Relaxed structures from a DFT study of C2 adsorbed on Ru(0001) precovered with 7.9 O per nm²

They can include metastable forms and reference structures, such as a clean host or a free molecule. Learned potentials proposed many of the starting structures, and made any amorphous part.

A slab (C2O8Ru64), relaxed in rev-vdW-DF2 with the first 32 atoms held:
74
Lattice="10.8425 0 0 -5.4212 9.3898 0 0 0 20" pbc="T T F"
Ru 0 1.565 6
Ru 2.711 1.565 6
Ru 5.421 1.565 6
Ru 8.132 1.565 6
Ru -1.355 3.912 6
Ru 1.355 3.912 6
Ru 4.066 3.912 6
Ru 6.777 3.912 6
Ru -2.711 6.26 6
Ru 0 6.26 6
Ru 2.711 6.26 6
Ru 5.421 6.26 6
Ru -4.066 8.607 6
Ru -1.355 8.607 6
Ru 1.355 8.607 6
Ru 4.066 8.607 6
Ru 1.355 0.783 8.138
Ru 4.066 0.783 8.138
Ru 6.777 0.783 8.138
Ru 9.487 0.783 8.138
Ru 0 3.13 8.138
Ru 2.711 3.13 8.138
Ru 5.421 3.13 8.138
Ru 8.132 3.13 8.138
Ru -1.355 5.477 8.138
Ru 1.355 5.477 8.138
Ru 4.066 5.477 8.138
Ru 6.777 5.477 8.138
Ru -2.711 7.825 8.138
Ru 0 7.825 8.138
Ru 2.711 7.825 8.138
Ru 5.421 7.825 8.138
Ru -1.364 3.888 10.249
Ru 1.34 3.908 10.246
Ru -2.725 6.245 10.233
Ru 1.352 8.631 10.243
Ru 2.699 1.548 10.257
Ru 0.013 1.556 10.258
Ru 5.438 1.557 10.271
Ru 8.117 1.559 10.267
Ru 4.057 3.928 10.317
Ru 6.767 3.953 10.301
Ru 5.435 6.244 10.254
Ru 0.028 6.276 10.29
Ru 2.719 6.259 10.255
Ru -4.093 8.617 10.261
Ru -1.332 8.628 10.286
Ru 4.041 8.613 10.31
Ru -1.339 5.446 12.3
Ru -2.694 7.838 12.308
Ru 1.366 0.697 12.444
Ru 9.506 0.749 12.425
Ru 4.035 0.798 12.413
Ru 2.703 3.141 12.447
Ru -0.019 3.183 12.435
Ru 5.407 3.188 12.378
Ru 8.138 3.154 12.353
Ru 1.352 5.434 12.401
Ru 4.115 5.451 12.429
Ru 2.665 7.848 12.415
Ru 5.402 7.865 12.363
Ru 6.765 0.771 12.477
Ru 6.84 5.451 12.569
Ru -0.093 7.783 12.568
O -0.001 1.532 13.63
O 5.383 1.677 13.624
O 8.171 1.65 13.63
O 2.727 6.248 13.61
O 5.417 6.357 13.648
O 2.711 1.516 13.671
O 1.33 3.935 13.698
O 1.327 8.568 13.702
C -2.57 6.248 13.81
C -1.445 6.979 13.846

A slab (C2O8Ru64), relaxed in rev-vdW-DF2 with the first 32 atoms held:
74
Lattice="10.8425 0 0 -5.4212 9.3898 0 0 0 20" pbc="T T F"
Ru 0 1.565 6
Ru 2.711 1.565 6
Ru 5.421 1.565 6
Ru 8.132 1.565 6
Ru -1.355 3.912 6
Ru 1.355 3.912 6
Ru 4.066 3.912 6
Ru 6.777 3.912 6
Ru -2.711 6.26 6
Ru 0 6.26 6
Ru 2.711 6.26 6
Ru 5.421 6.26 6
Ru -4.066 8.607 6
Ru -1.355 8.607 6
Ru 1.355 8.607 6
Ru 4.066 8.607 6
Ru 1.355 0.783 8.138
Ru 4.066 0.783 8.138
Ru 6.777 0.783 8.138
Ru 9.487 0.783 8.138
Ru 0 3.13 8.138
Ru 2.711 3.13 8.138
Ru 5.421 3.13 8.138
Ru 8.132 3.13 8.138
Ru -1.355 5.477 8.138
Ru 1.355 5.477 8.138
Ru 4.066 5.477 8.138
Ru 6.777 5.477 8.138
Ru -2.711 7.825 8.138
Ru 0 7.825 8.138
Ru 2.711 7.825 8.138
Ru 5.421 7.825 8.138
Ru -2.731 6.247 10.233
Ru 1.364 8.616 10.225
Ru 0.003 1.566 10.257
Ru 2.691 1.551 10.256
Ru 5.42 1.567 10.259
Ru 8.117 1.552 10.288
Ru -1.36 3.888 10.259
Ru 1.333 3.909 10.255
Ru 6.761 3.942 10.267
Ru 5.44 6.237 10.264
Ru 0.031 6.272 10.282
Ru 2.709 6.261 10.259
Ru -4.09 8.62 10.258
Ru -1.332 8.63 10.283
Ru 4.046 8.604 10.287
Ru 4.068 3.916 10.351
Ru -1.332 5.488 12.292
Ru -2.694 7.834 12.288
Ru 1.348 0.701 12.443
Ru 6.795 0.745 12.418
Ru 4.005 0.791 12.403
Ru 9.441 0.756 12.366
Ru 5.417 3.143 12.434
Ru 8.135 3.106 12.358
Ru -0.077 3.17 12.445
Ru 1.329 5.42 12.401
Ru 4.083 5.467 12.437
Ru 5.403 7.834 12.353
Ru 2.688 7.863 12.421
Ru 2.696 3.124 12.459
Ru 6.823 5.511 12.644
Ru -0.083 7.781 12.553
O -0.115 1.501 13.617
O 5.405 1.547 13.617
O 2.689 6.252 13.612
O 2.687 1.514 13.692
O 6.843 3.786 13.692
O 1.301 3.916 13.694
O 5.343 6.381 13.703
O 1.345 8.601 13.684
C -2.548 6.352 13.805
C -1.396 7.021 13.875

A slab (C2O8Ru64), relaxed in rev-vdW-DF2 with the first 32 atoms held:
74
Lattice="10.8425 0 0 -5.4212 9.3898 0 0 0 20" pbc="T T F"
Ru 0 1.565 6
Ru 2.711 1.565 6
Ru 5.421 1.565 6
Ru 8.132 1.565 6
Ru -1.355 3.912 6
Ru 1.355 3.912 6
Ru 4.066 3.912 6
Ru 6.777 3.912 6
Ru -2.711 6.26 6
Ru 0 6.26 6
Ru 2.711 6.26 6
Ru 5.421 6.26 6
Ru -4.066 8.607 6
Ru -1.355 8.607 6
Ru 1.355 8.607 6
Ru 4.066 8.607 6
Ru 1.355 0.783 8.138
Ru 4.066 0.783 8.138
Ru 6.777 0.783 8.138
Ru 9.487 0.783 8.138
Ru 0 3.13 8.138
Ru 2.711 3.13 8.138
Ru 5.421 3.13 8.138
Ru 8.132 3.13 8.138
Ru -1.355 5.477 8.138
Ru 1.355 5.477 8.138
Ru 4.066 5.477 8.138
Ru 6.777 5.477 8.138
Ru -2.711 7.825 8.138
Ru 0 7.825 8.138
Ru 2.711 7.825 8.138
Ru 5.421 7.825 8.138
Ru -1.356 3.911 10.246
Ru -4.096 8.623 10.233
Ru -1.345 8.602 10.247
Ru 1.375 8.617 10.222
Ru 0.007 1.591 10.28
Ru 2.711 1.581 10.291
Ru 5.413 1.569 10.296
Ru 8.121 1.589 10.291
Ru 1.357 3.898 10.26
Ru 4.061 3.9 10.261
Ru 6.785 3.896 10.263
Ru -2.711 6.242 10.322
Ru -0.013 6.256 10.303
Ru 2.716 6.271 10.304
Ru 5.421 6.275 10.263
Ru 4.076 8.586 10.264
Ru 1.355 0.847 12.36
Ru 4.063 0.761 12.415
Ru 6.772 0.846 12.371
Ru 9.487 0.842 12.353
Ru -0.009 3.111 12.433
Ru 2.712 3.077 12.431
Ru 5.421 3.062 12.438
Ru 8.146 3.106 12.426
Ru 1.391 5.495 12.377
Ru 4.059 5.513 12.438
Ru 6.755 5.481 12.447
Ru -2.732 7.838 12.366
Ru 0.046 7.809 12.37
Ru 2.684 7.809 12.411
Ru 5.419 7.82 12.46
Ru -1.366 5.62 12.568
O -1.348 3.928 13.649
O 4.049 3.866 13.64
O 1.367 3.96 13.627
O -4.061 8.73 13.611
O 1.375 8.689 13.612
O 4.026 8.714 13.604
O 6.791 3.849 13.653
O 5.416 6.253 13.704
C -1.342 8.594 13.786
C -1.355 7.233 13.867

A slab (C2O8Ru64), relaxed in rev-vdW-DF2 with the first 32 atoms held:
74
Lattice="10.8425 0 0 -5.4212 9.3898 0 0 0 20" pbc="T T F"
Ru 0 1.565 6
Ru 2.711 1.565 6
Ru 5.421 1.565 6
Ru 8.132 1.565 6
Ru -1.355 3.912 6
Ru 1.355 3.912 6
Ru 4.066 3.912 6
Ru 6.777 3.912 6
Ru -2.711 6.26 6
Ru 0 6.26 6
Ru 2.711 6.26 6
Ru 5.421 6.26 6
Ru -4.066 8.607 6
Ru -1.355 8.607 6
Ru 1.355 8.607 6
Ru 4.066 8.607 6
Ru 1.355 0.783 8.138
Ru 4.066 0.783 8.138
Ru 6.777 0.783 8.138
Ru 9.487 0.783 8.138
Ru 0 3.13 8.138
Ru 2.711 3.13 8.138
Ru 5.421 3.13 8.138
Ru 8.132 3.13 8.138
Ru -1.355 5.477 8.138
Ru 1.355 5.477 8.138
Ru 4.066 5.477 8.138
Ru 6.777 5.477 8.138
Ru -2.711 7.825 8.138
Ru 0 7.825 8.138
Ru 2.711 7.825 8.138
Ru 5.421 7.825 8.138
Ru 2.7 6.261 10.249
Ru 5.432 6.259 10.247
Ru -4.084 8.634 10.248
Ru -1.359 8.634 10.236
Ru -0.007 1.571 10.263
Ru 2.732 1.56 10.285
Ru 5.4 1.564 10.283
Ru 8.139 1.568 10.262
Ru -1.357 3.903 10.293
Ru 1.35 3.916 10.263
Ru 6.777 3.916 10.261
Ru -2.727 6.237 10.268
Ru 0.017 6.234 10.265
Ru 1.367 8.638 10.25
Ru 4.063 8.623 10.292
Ru 4.061 3.919 10.359
Ru -2.725 7.807 12.285
Ru 0.013 7.803 12.283
Ru 9.489 0.739 12.431
Ru 1.33 0.75 12.439
Ru 6.81 0.756 12.439
Ru -0.022 3.196 12.443
Ru 8.152 3.188 12.436
Ru 1.344 5.485 12.407
Ru 4.068 5.508 12.429
Ru 6.786 5.483 12.407
Ru -1.353 5.554 12.416
Ru 2.674 7.874 12.359
Ru 5.456 7.871 12.354
Ru 2.732 3.143 12.464
Ru 5.399 3.145 12.462
Ru 4.067 0.697 12.61
O -0.03 1.558 13.648
O 2.677 6.375 13.629
O 5.456 6.376 13.631
O 2.663 1.58 13.693
O 5.476 1.58 13.689
O 8.175 1.554 13.655
O 1.347 3.971 13.682
O 6.791 3.967 13.678
C -1.357 7.01 13.846
C -1.355 8.354 13.782

A slab (O8Ru64), relaxed in rev-vdW-DF2 with the first 32 atoms held:
72
Lattice="10.8425 0 0 -5.4212 9.3898 0 0 0 20" pbc="T T F"
Ru 0 1.565 6
Ru 2.711 1.565 6
Ru 5.421 1.565 6
Ru 8.132 1.565 6
Ru -1.355 3.912 6
Ru 1.355 3.912 6
Ru 4.066 3.912 6
Ru 6.777 3.912 6
Ru -2.711 6.26 6
Ru 0 6.26 6
Ru 2.711 6.26 6
Ru 5.421 6.26 6
Ru -4.066 8.607 6
Ru -1.355 8.607 6
Ru 1.355 8.607 6
Ru 4.066 8.607 6
Ru 1.355 0.783 8.138
Ru 4.066 0.783 8.138
Ru 6.777 0.783 8.138
Ru 9.487 0.783 8.138
Ru 0 3.13 8.138
Ru 2.711 3.13 8.138
Ru 5.421 3.13 8.138
Ru 8.132 3.13 8.138
Ru -1.355 5.477 8.138
Ru 1.355 5.477 8.138
Ru 4.066 5.477 8.138
Ru 6.777 5.477 8.138
Ru -2.711 7.825 8.138
Ru 0 7.825 8.138
Ru 2.711 7.825 8.138
Ru 5.421 7.825 8.138
Ru 5.428 6.25 10.243
Ru 1.349 8.626 10.247
Ru 0.002 1.553 10.258
Ru 2.705 1.561 10.257
Ru 5.435 1.555 10.262
Ru 8.127 1.554 10.262
Ru -1.351 3.914 10.274
Ru 1.353 3.907 10.252
Ru 4.052 3.93 10.321
Ru 6.779 3.933 10.278
Ru -2.714 6.248 10.27
Ru 0.009 6.258 10.283
Ru 2.717 6.255 10.257
Ru -4.068 8.609 10.286
Ru -1.351 8.614 10.275
Ru 4.055 8.616 10.318
Ru -1.383 5.496 12.329
Ru -2.65 7.817 12.316
Ru 1.35 0.711 12.443
Ru 4.04 0.771 12.402
Ru 9.512 0.755 12.431
Ru 2.714 3.148 12.446
Ru -0.017 3.172 12.444
Ru 5.406 3.168 12.358
Ru 8.141 3.209 12.371
Ru 6.859 5.43 12.389
Ru 1.334 5.459 12.415
Ru 4.106 5.451 12.421
Ru -0.062 7.79 12.385
Ru 2.689 7.841 12.417
Ru 5.441 7.868 12.372
Ru 6.77 0.779 12.466
O 5.382 1.66 13.618
O 8.171 1.668 13.614
O 2.739 6.26 13.625
O 5.549 6.305 13.59
O -0.007 1.529 13.658
O 2.712 1.506 13.653
O 1.324 3.944 13.688
O 1.257 8.524 13.652
